Relaxed point defects in Hg2Ge2AsP3 (C2)

Each is one defect in a periodic cell, named by the atoms that it adds and removes. Nearby atoms may have rearranged, and its site needn't be the most stable one. Unless it was free, the lattice is the bulk crystal's, which may come from another functional.

Si in place of one P atom (As6Ge12Hg12P17Si, charge +1), loosely relaxed in r2SCAN:
48
Lattice="3.5441 -8.6583 5.1522 3.5441 8.6583 5.1522 -5.3326 0 10.3082" pbc="T T T"
Ge 0.902 2.714 2.261
P 1.276 -1.54 3.624
P 1.313 4.337 3.817
Hg -0.607 -0.184 4.507
As 3.52 1.242 5.172
As 3.146 -4.938 5.521
Hg 1.476 -2.799 5.809
Hg 1.572 2.893 5.933
P -0.368 1.375 6.54
Si 2.228 -6.655 7.123
Ge 4.069 -0.106 7.102
Ge 4.096 5.65 7.08
P 2.197 -1.345 7.717
P 2.203 4.469 7.785
Ge 0.295 -5.763 8.253
Ge 0.313 -0.092 8.305
Ge 0.278 5.684 8.356
P -1.473 -1.488 8.86
P 4.747 1.229 8.88
P -1.499 4.194 8.857
Hg 2.788 -2.939 9.591
Hg 2.945 2.852 9.584
Hg -3.302 0.093 9.686
As 0.809 -4.516 10.276
As 0.964 1.206 10.261
As 0.769 7.092 10.277
Hg -1.174 -2.91 10.978
Hg -0.854 2.919 10.97
Hg 5.175 -0.106 11.156
P 3.219 -1.574 11.734
P 3.119 4.334 11.697
P -2.744 1.377 11.802
Ge 1.376 -5.863 12.219
Ge 1.458 -0.119 12.244
Ge 1.393 5.784 12.243
P -0.475 -7.103 12.914
P -0.421 -1.392 12.879
P -0.429 4.485 12.89
Ge -2.237 -0.106 13.516
Ge -2.269 5.738 13.538
Ge -2.394 -5.938 13.567
P 2.072 1.413 13.927
Hg 0.334 -2.803 14.837
Hg 0.146 2.878 14.781
As -1.701 7.058 15.478
Hg 2.371 0.122 16.1
P 0.552 -1.515 16.94
P 0.53 4.19 16.966

Si in place of one P atom (As12Ge24Hg24P35Si, charge -1), relaxed in r2SCAN:
96
Lattice="0.8779 8.6583 10.3063 -0.8779 8.6583 -10.3063 -12.4208 5.7722 0.0037" pbc="T T T"
P -2.233 10.242 -7.726
P -8.407 13.091 -7.697
Ge -4.126 11.451 -7.107
Ge -10.305 14.342 -7.111
P -5.9 10.009 -6.59
P -12.088 12.895 -6.585
Hg -1.556 8.669 -5.859
Hg -7.795 11.527 -5.811
As -3.551 12.785 -5.155
As -3.521 7.024 -5.146
As -9.76 9.894 -5.139
As -9.753 15.645 -5.133
Hg -5.513 8.634 -4.459
Hg -11.735 11.532 -4.465
Hg -5.516 14.442 -4.483
Hg -11.7 17.316 -4.499
P -1.202 4.242 -3.687
P -7.415 7.132 -3.681
P -1.185 10.029 -3.709
P -7.403 12.925 -3.695
Ge -2.984 5.689 -3.186
Ge -9.207 8.57 -3.174
Ge -2.993 11.446 -3.203
Ge -9.195 14.355 -3.168
P -4.874 4.448 -2.567
P -11.091 7.315 -2.57
P -4.881 10.213 -2.572
P -11.081 13.099 -2.564
P -4.875 15.99 -2.569
P -11.088 18.876 -2.581
Ge -0.551 2.797 -1.952
Ge -0.557 8.575 -1.972
Ge -6.769 11.469 -1.967
Ge -0.573 14.331 -1.955
Ge -6.766 17.237 -1.951
Ge -6.77 5.687 -1.941
P -2.353 7.154 -1.458
P -2.362 12.894 -1.465
P -8.533 10.028 -1.447
P -8.552 15.803 -1.428
Hg -4.239 2.884 -0.668
Hg -4.27 8.641 -0.665
Hg -10.466 11.507 -0.675
Hg -4.247 14.422 -0.672
Hg -10.459 17.328 -0.673
Hg -10.405 5.815 -0.595
As -0.029 4.137 0.005
As -6.238 7.027 0.015
As -0.002 9.901 -0.008
As -6.213 12.785 0.007
As -6.218 18.568 0.01
As -12.399 21.433 -0.019
Hg -1.978 5.769 0.673
Hg -8.288 8.655 0.717
Hg -1.97 11.543 0.678
Hg -8.182 14.419 0.697
Hg -1.926 17.301 0.692
Hg -8.181 20.24 0.682
Si -10.065 7.137 1.439
P -3.872 4.253 1.466
P -3.872 10.031 1.461
P -10.079 12.9 1.456
P -3.855 15.8 1.457
P -10.072 18.695 1.461
Ge -5.665 5.687 1.957
Ge -11.874 8.572 1.963
Ge -5.648 11.483 1.985
Ge -11.866 14.346 1.957
Ge -5.652 17.231 1.965
Ge -11.868 20.131 1.968
P -1.339 7.337 2.575
P -7.526 10.237 2.572
P -1.334 13.108 2.576
P -7.542 15.99 2.59
Ge -3.23 8.581 3.194
Ge -9.434 11.456 3.2
Ge -3.216 14.363 3.203
Ge -9.438 17.239 3.195
P -5.021 7.147 3.692
P -11.241 10.044 3.701
P -4.997 12.931 3.716
P -11.227 15.797 3.696
Hg -0.701 5.781 4.481
Hg -6.948 8.645 4.46
Hg -0.703 11.547 4.477
Hg -6.914 14.425 4.492
As -2.666 9.901 5.159
As -8.876 12.784 5.158
Hg -4.636 11.541 5.844
Hg -10.846 14.421 5.835
P -0.329 7.138 6.62
P -6.53 10.005 6.599
Ge -2.11 8.582 7.127
Ge -8.31 11.452 7.113
P -7.696 12.914 8.835
P -1.464 10.024 8.868

Si in place of one P atom (As12Ge24Hg24P35Si, atomic moments summing to 0.5 μB), relaxed in r2SCAN:
96
Lattice="0.8779 8.6583 10.3063 -0.8779 8.6583 -10.3063 -12.4208 5.7722 0.0037" pbc="T T T"
P -2.219 10.237 -7.717
P -8.402 13.073 -7.692
Ge -4.111 11.455 -7.102
Ge -10.3 14.317 -7.1
P -5.881 10.006 -6.588
P -12.09 12.889 -6.566
Hg -1.567 8.659 -5.846
Hg -7.77 11.517 -5.805
As -3.528 7.007 -5.148
As -9.751 9.899 -5.142
As -3.549 12.79 -5.145
As -9.756 15.649 -5.137
Hg -5.497 8.635 -4.459
Hg -5.509 14.44 -4.471
Hg -11.713 17.304 -4.486
Hg -11.725 11.525 -4.446
P -1.198 4.239 -3.69
P -7.401 7.131 -3.689
P -1.195 10.02 -3.7
P -7.401 12.925 -3.698
Ge -2.984 5.68 -3.187
Ge -9.189 8.574 -3.185
Ge -2.979 11.461 -3.192
Ge -9.194 14.351 -3.172
P -4.869 4.432 -2.568
P -11.084 7.335 -2.581
P -4.874 10.223 -2.574
P -11.078 13.097 -2.558
P -4.872 15.992 -2.566
P -11.086 18.869 -2.576
Ge -6.765 5.673 -1.958
Ge -0.556 8.569 -1.961
Ge -6.76 11.481 -1.968
Ge -0.544 14.358 -1.954
Ge -6.765 17.233 -1.951
Ge -0.554 2.804 -1.946
P -2.355 7.143 -1.454
P -8.531 10.035 -1.453
P -2.339 12.919 -1.448
P -8.553 15.801 -1.432
Hg -4.24 2.878 -0.662
Hg -4.242 8.669 -0.672
Hg -10.464 11.511 -0.67
Hg -4.244 14.428 -0.67
Hg -10.456 17.318 -0.666
Hg -10.403 5.83 -0.644
As -0.024 4.145 0.01
As -6.196 7 0.005
As -0.001 9.898 0.002
As -6.209 12.787 0.01
As -6.216 18.566 0.009
As -12.386 21.468 0.021
Hg -8.208 8.613 0.646
Hg -1.976 5.775 0.682
Hg -1.969 11.538 0.678
Hg -8.182 14.421 0.692
Hg -1.954 17.314 0.702
Hg -8.177 20.227 0.683
P -3.861 4.25 1.467
Si -10.053 7.137 1.452
P -3.866 10.025 1.464
P -10.078 12.902 1.457
P -3.856 15.792 1.461
P -10.068 18.688 1.463
Ge -5.658 5.672 1.975
Ge -11.87 8.586 1.973
Ge -5.666 11.451 1.965
Ge -11.863 14.345 1.967
Ge -5.648 17.234 1.967
Ge -11.855 20.123 1.986
P -1.336 7.336 2.579
P -7.566 10.197 2.569
P -1.33 13.1 2.575
P -7.538 15.991 2.584
Ge -3.229 8.572 3.199
Ge -9.451 11.453 3.198
Ge -3.223 14.34 3.197
Ge -9.43 17.237 3.2
P -5.019 7.14 3.701
P -11.246 10.044 3.719
P -5.015 12.905 3.709
P -11.219 15.799 3.705
Hg -0.716 5.784 4.484
Hg -6.932 8.642 4.474
Hg -0.7 11.541 4.479
Hg -6.907 14.428 4.479
As -2.662 9.899 5.159
As -8.867 12.781 5.153
Hg -4.63 11.535 5.841
Hg -10.844 14.415 5.832
P -0.323 7.143 6.617
P -6.525 10.008 6.601
Ge -2.107 8.583 7.131
Ge -8.313 11.442 7.107
P -7.691 12.905 8.836
P -1.462 10.026 8.872

One interstitial H atom (As6Ge12HHg12P18, charge +1), loosely relaxed in r2SCAN:
49
Lattice="3.5441 -8.6583 5.1522 3.5441 8.6583 5.1522 -5.3326 0 10.3082" pbc="T T T"
P 1.227 -1.533 3.739
P 1.222 4.304 3.775
Hg -0.664 -0.014 4.499
Hg 1.607 -2.922 5.866
Hg 1.603 2.865 5.866
P -0.299 1.358 6.621
Ge 4.142 -0.089 7.137
Ge 4.156 5.702 7.119
Ge 4.05 -5.755 7.203
P 2.249 -1.32 7.724
P 2.249 4.48 7.718
P 2.235 -7.087 7.777
Ge 0.362 -0.102 8.339
Ge 0.345 -5.857 8.367
Ge 0.362 5.695 8.364
P -1.33 -1.662 8.837
P -1.437 4.269 8.847
P 4.779 1.344 8.884
Hg -3.365 -0.29 9.016
Hg 2.88 2.882 9.578
Hg 2.89 -2.795 9.666
As 0.942 -4.496 10.299
As 0.921 1.23 10.294
As 0.911 7.012 10.326
Hg -1.026 2.861 10.915
Hg 5.18 0.017 11.021
Hg -1.039 -2.941 11.072
H -3.53 0.61 11.106
P 3.267 4.193 11.733
P 3.267 -1.487 11.801
P -2.939 1.523 12.023
Ge 1.488 -5.831 12.249
Ge 1.487 5.611 12.228
Ge 1.467 -0.064 12.279
P -0.449 -7.018 12.809
P -0.426 -1.299 12.89
P -0.444 4.43 12.857
Ge -2.314 5.687 13.507
Ge -2.341 -5.86 13.553
Ge -2.299 -0.12 13.63
P 2.087 1.395 14.015
Hg 0.232 -2.855 14.775
Hg 0.209 2.944 14.784
As -1.732 -4.508 15.481
As -1.728 1.27 15.519
As -1.729 7.043 15.456
Hg 2.452 -0.014 16.083
P 0.583 -1.523 16.923
P 0.581 4.241 16.949

One interstitial H atom (As6Ge12HHg12P18, charge -1), loosely relaxed in r2SCAN:
49
Lattice="3.5441 -8.6583 5.1522 3.5441 8.6583 5.1522 -5.3326 0 10.3082" pbc="T T T"
P 1.207 -1.506 3.682
Hg -0.701 0.051 4.42
Hg 1.608 -2.874 5.798
Hg 1.582 2.902 5.763
P -0.303 -4.323 6.633
P -0.315 1.393 6.582
Ge 4.08 -5.864 7.09
Ge 4.102 -0.083 7.098
Ge 4.087 5.708 7.087
P 2.197 -7.096 7.658
P 2.206 -1.296 7.699
P 2.212 4.455 7.688
Ge 0.342 -5.835 8.287
Ge 0.352 -0.041 8.333
Ge 0.349 5.725 8.327
P -1.421 -1.474 8.749
P 4.759 1.396 8.821
P -1.46 4.294 8.796
P 4.502 -4.373 8.867
Hg -3.315 -0.001 9.567
Hg 2.626 -2.834 9.657
Hg 2.971 3.018 9.657
As 0.754 -4.541 10.302
As 1.002 1.281 10.265
As 1.012 6.947 10.31
Hg -1.042 2.811 10.791
Hg -1.103 -2.696 10.922
Hg 5.151 -0.038 10.917
P 3.214 -1.491 11.741
P -3.032 1.327 11.711
P -2.931 -4.318 11.791
Ge 1.435 -5.844 12.229
Ge 1.446 -0.037 12.26
Ge 1.24 5.553 12.369
P -0.449 -7.088 12.843
P -0.431 -1.278 12.899
P -1.006 3.923 13.065
H -2.096 3.055 13.421
Ge -2.313 -5.84 13.483
Ge -2.35 -0.067 13.481
Ge -2.514 5.613 13.543
P 2.151 1.359 14.018
Hg 0.214 -2.838 14.809
Hg 0.382 2.888 14.921
As -1.746 -4.518 15.442
As -1.76 7 15.396
As -1.75 1.254 15.456
Hg 2.612 -0.106 16.117
P 0.59 -1.512 16.953

One interstitial H atom (As6Ge12HHg12P18, atomic moments summing to 0.5 μB), relaxed in r2SCAN:
49
Lattice="3.5441 -8.6583 5.1522 3.5441 8.6583 5.1522 -5.3326 0 10.3082" pbc="T T T"
P 1.16 -1.548 3.724
Hg -0.702 0.022 4.468
As 3.434 -4.432 5.118
As 3.488 1.171 5.162
Hg 1.557 2.888 5.795
Hg 1.477 -2.857 5.861
P -0.331 1.362 6.615
Ge 3.979 -5.755 7.083
Ge 4.085 -0.082 7.143
Ge 4.08 5.681 7.125
P 2.197 4.435 7.725
P 2.158 -7.043 7.761
P 2.197 -1.331 7.753
Ge 0.308 -0.103 8.339
Ge 0.342 5.716 8.338
Ge 0.264 -5.86 8.368
P -1.462 4.29 8.788
P 4.677 -4.368 8.86
P -1.468 -1.527 8.888
P 4.771 1.362 8.877
Hg -3.265 0.092 9.638
Hg 2.886 2.889 9.624
Hg 2.822 -2.828 9.702
As 0.863 -4.523 10.308
As 0.952 1.14 10.328
As 0.867 7.022 10.324
Hg -0.578 3.127 10.785
Hg -1.095 -2.891 11.026
Hg 5.234 0.018 11.009
P 3.28 -1.465 11.784
P 3.169 4.245 11.783
P -3.301 1.134 11.946
H -2.236 2.077 11.898
Ge 1.424 -5.868 12.246
Ge 1.446 -0.138 12.349
Ge 1.405 5.696 12.297
P -0.47 -7.068 12.902
P -0.492 4.443 12.916
P -0.352 -1.462 12.97
Ge -2.366 -5.826 13.497
Ge -2.274 -0.259 13.542
Ge -2.393 5.69 13.529
P 2.023 1.377 14.039
Hg 0.082 2.844 14.815
Hg 0.207 -2.953 14.925
As -1.723 7.018 15.456
Hg 2.458 0.021 16.158
P 0.526 4.254 16.896
P 0.559 -1.498 16.959

One interstitial Li atom (As6Ge12Hg12LiP18, charge -1), relaxed in r2SCAN:
49
Lattice="3.5441 -8.6583 5.1522 3.5441 8.6583 5.1522 -5.3326 0 10.3082" pbc="T T T"
P 1.227 -1.53 3.709
Hg -0.766 -0.15 4.57
As 3.542 1.274 5.169
Hg 2.074 -2.877 5.697
Hg 1.54 2.901 5.802
P 0.19 -4.448 6.487
P -0.348 1.375 6.586
Ge 4.121 -0.056 7.12
Ge 4.088 5.683 7.115
Ge 4 -5.96 7.181
P 2.212 -7.327 7.726
P 2.209 -1.291 7.703
P 2.204 4.446 7.716
Ge 0.429 -5.941 8.234
Ge 0.289 -0.066 8.309
Ge 0.317 5.69 8.304
P -1.499 -1.525 8.693
P 4.753 1.391 8.842
P -1.459 4.25 8.812
P 4.263 -4.478 8.943
Hg 2.382 -2.864 9.702
Hg 2.88 2.931 9.652
Hg -3.438 0.1 9.824
As 0.589 -4.64 10.301
As 0.874 1.281 10.25
As 0.867 6.848 10.38
Hg -1.282 -2.705 10.915
Hg 5.169 -0.106 10.874
Hg -0.994 3.014 11.044
P 3.188 -1.519 11.712
P -2.933 1.445 11.867
Ge 1.397 -5.87 12.241
Ge 1.416 -0.065 12.195
Ge 1.73 5.311 12.236
Li -0.467 7.204 12.833
P -0.461 -7.17 12.863
P -0.455 -1.309 12.866
P -0.518 4.676 12.864
Ge -2.315 -5.87 13.491
Ge -2.336 -0.077 13.531
Ge -2.683 5.366 13.51
P 2.001 1.5 13.833
Hg 0.032 3.05 14.688
Hg 0.394 -2.681 14.82
As -1.464 -4.654 15.424
As -1.821 6.866 15.369
Hg 2.559 0.168 15.859
P 0.543 4.253 16.92
P 0.582 -1.503 17.043

One interstitial Cl atom (As6ClGe12Hg12P18, charge -1), loosely relaxed in r2SCAN:
49
Lattice="3.5441 -8.6583 5.1522 3.5441 8.6583 5.1522 -5.3326 0 10.3082" pbc="T T T"
P 1.174 -1.651 3.724
P 1.195 4.297 3.725
Hg -0.838 -0.222 4.338
As 3.49 1.266 5.222
As 3.515 7.12 5.172
Hg 1.475 2.884 5.811
Hg 1.695 -2.892 5.925
P -0.352 1.232 6.405
P -0.305 -4.335 6.613
Ge 4.08 5.691 7.04
Ge 4.169 -5.796 7.114
Ge 4.006 0.07 7.282
P 2.263 -7.045 7.728
P 2.184 4.484 7.651
P 2.122 -1.204 7.794
Ge 0.228 5.617 8.228
Ge 0.325 -5.853 8.269
Ge 0.228 0.024 8.334
P -1.309 3.894 8.591
P -1.536 -1.399 8.79
P 4.679 1.496 8.981
Hg 2.764 -2.924 9.55
Hg 2.827 3.074 9.623
Hg -3.4 0.163 9.674
As 0.745 -4.497 10.194
As 0.871 1.382 10.305
As 0.692 6.923 10.283
Hg -1.276 -2.816 10.862
Hg 5.084 0.014 11.049
Cl -2.122 4.769 11.17
P 3.179 -1.547 11.674
P -2.931 1.35 11.891
Ge 1.43 -5.963 11.974
Hg -0.707 2.652 11.989
Ge 1.454 -0.068 12.174
Ge 1.402 5.68 12.284
P -0.505 -7.074 12.826
P -0.517 -1.222 12.767
P -0.208 4.595 13.545
Ge -2.365 5.748 13.482
Ge -2.37 -5.815 13.585
Ge -2.433 -0.143 13.618
Hg 0.296 -3.222 13.863
P 2.28 1.182 13.987
Hg 0.457 2.459 15.08
As -1.664 -4.434 15.428
Hg 2.228 -0.203 16.36
P 0.543 4.212 16.94
P 0.195 -1.506 16.964

One interstitial Cl atom (As6ClGe12Hg12P18, charge +1), loosely relaxed in r2SCAN:
49
Lattice="3.5441 -8.6583 5.1522 3.5441 8.6583 5.1522 -5.3326 0 10.3082" pbc="T T T"
P 1.16 4.238 3.721
P 1.047 -1.638 3.844
Hg -0.751 0.052 4.549
As 3.492 7.014 5.136
Hg 1.616 2.828 5.815
Hg 1.648 -2.999 5.911
P -0.31 1.406 6.657
Ge 4.057 -0.033 7.131
Ge 4.067 5.714 7.117
Ge 3.826 -5.893 7.228
P 2.201 -1.325 7.702
P 2.167 4.496 7.665
P 1.997 -7.143 7.792
Ge 0.334 5.798 8.309
Ge 0.178 -5.873 8.417
Ge 0.34 -0.085 8.351
P -1.442 -1.464 8.927
P 4.765 1.419 8.864
Hg -3.436 -0.022 9.519
Hg 2.875 -2.815 9.642
Hg 3.089 3.19 9.592
As 0.898 -4.505 10.297
As 1.348 1.049 10.253
Hg -0.102 3.066 10.303
As 0.858 7.076 10.32
Hg -1.053 -2.916 11.003
Hg 5.06 0.005 10.953
P 3.151 -1.442 11.789
P 3.19 4.301 11.862
P -3.494 0.978 11.964
Cl -2.038 2.436 12.069
Ge 1.453 -5.805 12.266
Ge 1.463 5.816 12.308
Ge 1.32 -0.079 12.396
P -0.399 4.548 12.769
P -0.436 -7.034 12.88
P -0.555 -1.372 12.94
Ge -2.333 -5.838 13.491
Ge -2.358 5.659 13.479
Ge -2.481 -0.282 13.702
P 2.075 -4.254 13.95
P 1.947 1.395 14.109
Hg 0.169 3.105 14.739
Hg 0.158 -2.834 14.922
As -1.742 1.259 15.444
As -1.752 -4.593 15.502
Hg 2.436 0.015 16.179
P 0.533 4.299 16.94
P 0.537 -1.457 16.988

One interstitial Cl atom (As6ClGe12Hg12P18, atomic moments summing to 0.5 μB), loosely relaxed in r2SCAN:
49
Lattice="3.5441 -8.6583 5.1522 3.5441 8.6583 5.1522 -5.3326 0 10.3082" pbc="T T T"
P 1.886 3.722 3.466
P 1.245 -1.472 3.674
Hg -0.721 -0.01 4.425
As 3.511 -4.573 5.176
As 3.519 1.252 5.175
Hg 1.616 -2.723 5.838
Hg 1.512 3 5.863
P -0.193 -4.387 6.5
P -0.36 1.439 6.515
Ge 4.207 -6.106 6.962
Ge 4.122 -0.131 7.104
Ge 4.094 5.719 7.118
P 2.245 -7.198 7.616
P 2.197 4.509 7.731
P 2.148 -1.241 7.814
Ge 0.411 -5.881 8.206
Ge 0.298 0.051 8.275
Ge 0.298 5.725 8.339
Cl 3.821 -3.43 8.384
P -1.412 -1.478 8.742
P 4.747 1.411 8.759
P -1.477 4.274 8.806
Hg -3.379 -0.083 9.51
Hg 2.842 2.886 9.583
Hg 1.904 -2.676 10.095
As 0.454 -4.706 10.323
As 0.865 1.296 10.288
As 0.87 7.043 10.295
Hg 5.075 -0.017 10.798
Hg -1.31 -2.627 11.014
Hg -1.078 2.953 10.966
P -2.843 1.22 11.6
P 3.2 -1.434 11.775
Ge 1.4 -5.851 12.245
Ge 1.581 5.677 12.18
Ge 1.42 -0.014 12.273
P -0.248 4.452 12.825
P -0.458 -7.107 12.864
P -0.401 -1.314 12.951
Ge -2.31 -5.823 13.471
Ge -2.287 -0.058 13.48
Ge -2.098 5.67 13.466
P 2.111 1.434 13.944
Hg 0.163 2.871 14.778
Hg 0.143 -2.958 14.85
As -1.77 7.019 15.446
Hg 2.411 0.059 16.063
P 0.627 -1.53 16.918
P 0.522 4.286 16.886

One interstitial Al atom (AlAs6Ge12Hg12P18, charge +3), loosely relaxed in r2SCAN:
49
Lattice="3.5441 -8.6583 5.1522 3.5441 8.6583 5.1522 -5.3326 0 10.3082" pbc="T T T"
P 1.342 4.221 3.64
P 1.152 -1.619 3.682
Hg -0.691 -0.044 4.408
As 3.321 1.156 5.12
Hg 1.568 -2.89 5.862
Hg 1.38 2.912 6.008
P -0.409 1.283 6.584
Ge 4.006 -5.851 7.042
Ge 4.076 5.669 7.046
Ge 4.134 -0.037 7.137
P 2.188 -7.104 7.724
P 2.251 -1.312 7.696
P 2.189 4.489 7.72
Ge 0.318 -5.861 8.328
Ge 0.333 -0.104 8.336
Ge 0.314 5.724 8.353
P -1.406 -1.577 8.867
P 4.748 1.408 8.852
Hg -3.31 -0.037 9.447
Hg 2.872 2.94 9.576
Hg 2.679 -2.771 9.699
As 0.894 -4.554 10.283
As 0.949 1.231 10.272
As 0.873 7.022 10.322
Hg -0.901 2.945 10.763
Hg -1.06 -2.934 10.99
Hg 5.105 0.034 10.959
P 3.238 4.226 11.735
P 3.243 -1.47 11.785
P -2.97 1.388 11.825
Ge 1.508 5.677 12.241
Ge 1.435 -5.858 12.251
Ge 1.408 -0.09 12.251
P -0.529 4.545 12.842
P -0.46 -7.042 12.875
P -0.45 -1.365 12.861
Ge -2.351 -5.838 13.499
Ge -2.399 -0.257 13.459
Al -2.102 2.832 13.525
Ge -2.36 5.901 13.459
P 2.047 -4.342 13.931
P 2.081 1.347 13.985
Hg 0.162 -2.872 14.792
Hg 0.287 2.807 14.898
As -1.805 -4.487 15.433
As -1.758 7.12 15.473
Hg 2.519 0.058 16.14
P 0.566 -1.414 16.829
P 0.551 4.255 16.9

One interstitial Al atom (AlAs6Ge12Hg12P18, charge +1), relaxed in r2SCAN:
49
Lattice="3.5441 -8.6583 5.1522 3.5441 8.6583 5.1522 -5.3326 0 10.3082" pbc="T T T"
P 1.218 -1.505 3.719
Hg -0.721 -0.08 4.583
Hg 2.027 -2.836 5.725
Hg 1.607 2.878 5.864
P 0.167 -4.493 6.445
P -0.34 1.407 6.591
Ge 4.11 5.7 7.136
Ge 3.992 -5.93 7.203
Ge 4.179 -0.065 7.164
P 2.214 -7.308 7.733
P 2.214 -1.293 7.722
P 2.206 4.491 7.735
Ge 0.44 -5.92 8.247
Ge 0.243 -0.074 8.287
Ge 0.305 5.709 8.328
P -1.595 -1.569 8.647
P -1.461 4.271 8.829
P 4.763 1.411 8.867
P 4.267 -4.506 9.007
Hg 2.816 2.878 9.602
Hg 2.407 -2.826 9.722
Hg -3.609 0.251 9.921
As 0.832 1.248 10.246
As 0.594 -4.588 10.297
As 0.911 6.863 10.428
Hg -1.303 -2.674 10.933
Hg 5.145 -0.066 10.883
Hg -1.002 3.004 11.002
P 3.207 -1.501 11.737
P -2.924 1.502 11.926
Ge 1.419 -5.824 12.237
Ge 1.418 -0.065 12.196
Ge 1.781 5.258 12.203
P -0.452 -7.116 12.881
P -0.453 -1.302 12.882
P -0.472 4.625 12.88
Al -0.45 7.085 12.866
Ge -2.323 -5.826 13.53
Ge -2.329 -0.069 13.559
Ge -2.701 5.273 13.552
P 2.004 1.537 13.806
Hg 0.405 -2.666 14.83
Hg 0.07 3.025 14.766
As -1.845 6.851 15.353
As -1.487 -4.592 15.466
As -1.747 1.251 15.512
Hg 2.659 0.301 15.823
P 0.555 4.273 16.941
P 0.696 -1.544 17.106

One interstitial Al atom (AlAs6Ge12Hg12P18, charge -1), loosely relaxed in r2SCAN:
49
Lattice="3.5441 -8.6583 5.1522 3.5441 8.6583 5.1522 -5.3326 0 10.3082" pbc="T T T"
Ge 0.171 2.028 3.343
P 1.576 4.318 3.581
P 1.24 -1.686 3.862
Hg -0.84 -0.283 4.486
Hg 1.677 2.927 5.902
Hg 1.745 -2.951 6.011
P -0.281 1.362 6.548
P -0.276 -4.338 6.653
Ge 4.18 0.001 7.062
Ge 4.179 5.771 7.104
P 1.766 -7.314 7.57
P 2.265 4.572 7.692
P 2.335 -1.236 7.767
Ge 0.349 5.796 8.234
Ge 0.16 -5.924 8.342
Ge 0.442 0.011 8.344
P -1.371 4.355 8.73
P 4.801 1.505 8.763
P -1.312 -1.416 8.876
Hg 3.081 -3.028 9.451
Hg -3.098 0.259 9.538
Hg 2.909 3.055 9.627
As 0.979 -4.523 10.169
As 0.934 1.381 10.285
As 0.688 7.009 10.336
Hg 5.04 -0.147 10.652
Hg -0.975 -2.925 10.944
Hg -1.137 2.846 10.867
P 3.149 -1.521 11.612
Al -3.436 3.18 11.784
P -3.824 0.883 12.076
Ge 1.547 -5.76 12.181
Ge 1.408 -0.034 12.205
Ge 1.527 5.796 12.287
P -0.356 4.604 12.749
P -0.365 -6.946 12.825
P -0.471 -1.285 12.811
Ge -2.248 -5.718 13.484
Ge -2.135 5.921 13.492
Ge -2.397 -0.17 13.556
P 1.865 1.447 13.972
Hg 0.154 -2.84 14.694
Hg -0.016 3.082 14.684
As -1.776 1.26 15.41
As -1.662 -4.554 15.512
As -1.564 7.215 15.46
Hg 2.381 0.231 16.104
P 0.626 -1.415 16.853
P 0.592 4.306 16.85

One interstitial Al atom (AlAs6Ge12Hg12P18, atomic moments summing to 0.5 μB), loosely relaxed in r2SCAN:
49
Lattice="3.5441 -8.6583 5.1522 3.5441 8.6583 5.1522 -5.3326 0 10.3082" pbc="T T T"
Ge 0.46 1.915 3.275
P 1.535 4.359 3.636
P 1.203 -1.526 3.722
Hg -0.98 -0.195 4.35
As 3.454 -4.66 5.271
Hg 1.622 -2.773 5.853
Hg 1.651 2.863 5.985
P -0.328 1.32 6.528
P -0.261 -4.342 6.605
Ge 4.152 -0.019 7.079
Ge 4.168 5.734 7.095
P 1.934 -7.188 7.518
P 2.255 4.534 7.732
P 2.295 -1.257 7.752
Ge 0.259 -5.886 8.319
Ge 0.378 -0.034 8.323
Ge 0.324 5.741 8.27
P -1.365 -1.489 8.848
P 4.784 1.452 8.78
Hg 3.006 -3.017 9.446
Hg -3.155 0.144 9.518
Hg 2.897 2.961 9.646
As 0.962 -4.524 10.208
As 0.888 1.305 10.302
As 0.687 6.988 10.33
Hg 5.013 -0.14 10.746
Hg -0.97 3.027 10.843
Hg -0.985 -2.909 10.958
P 3.156 -1.561 11.646
Al -3.43 3.541 11.753
P -3.317 1.173 11.899
Ge 1.509 -5.82 12.19
Ge 1.431 -0.079 12.241
Ge 1.507 5.73 12.253
P -0.39 -7.012 12.833
P -0.421 -1.354 12.875
P -0.392 4.572 12.859
Ge -2.267 -5.771 13.478
Ge -2.288 -0.132 13.52
Ge -2.17 5.954 13.547
P 2.057 -4.303 13.872
P 1.963 1.453 13.936
Hg -0.04 -2.896 14.841
Hg 0.077 3.002 14.751
As -1.753 1.259 15.433
As -1.604 7.207 15.51
Hg 2.367 0.215 16.064
P 0.622 -1.409 16.877
P 0.605 4.295 16.873

One interstitial Al atom (AlAs6Ge12Hg12P18, charge +2, atomic moments summing to 0.5 μB), loosely relaxed in r2SCAN:
49
Lattice="3.5441 -8.6583 5.1522 3.5441 8.6583 5.1522 -5.3326 0 10.3082" pbc="T T T"
P 1.247 4.28 3.634
P 1.17 -1.579 3.695
Hg -0.676 0.012 4.403
As 3.441 1.203 5.093
Hg 1.567 -2.886 5.85
Hg 1.421 2.915 5.921
P -0.383 1.312 6.592
Ge 3.976 -5.86 7.044
Ge 4.106 -0.056 7.142
Ge 4.078 5.689 7.072
P 2.151 -7.108 7.689
P 2.232 -1.33 7.712
P 2.194 4.474 7.709
Ge 0.301 -5.859 8.318
Ge 0.337 -0.11 8.333
Ge 0.315 5.705 8.351
P -1.433 -1.543 8.852
P 4.746 1.389 8.854
Hg -3.321 0.005 9.509
Hg 2.897 2.958 9.588
Hg 2.74 -2.835 9.664
As 0.877 -4.554 10.279
As 0.979 1.216 10.268
As 0.907 7.03 10.292
Hg -0.911 2.89 10.78
Hg -1.059 -2.907 10.965
Hg 5.059 -0.011 10.954
P 3.219 4.251 11.745
P 3.211 -1.514 11.776
P -2.987 1.382 11.804
Ge 1.426 -5.856 12.247
Ge 1.467 5.7 12.24
Ge 1.407 -0.102 12.254
P -0.461 -7.066 12.86
P -0.445 -1.381 12.872
P -0.524 4.493 12.88
Ge -2.349 -5.854 13.49
Ge -2.367 -0.225 13.461
Al -2.188 2.863 13.525
Ge -2.343 5.884 13.501
P 2.051 -4.364 13.951
P 2.092 1.345 13.98
Hg 0.182 -2.878 14.828
Hg 0.329 2.838 14.899
As -1.809 -4.499 15.425
As -1.752 7.135 15.494
Hg 2.527 0.02 16.121
P 0.574 -1.426 16.871
P 0.555 4.275 16.917
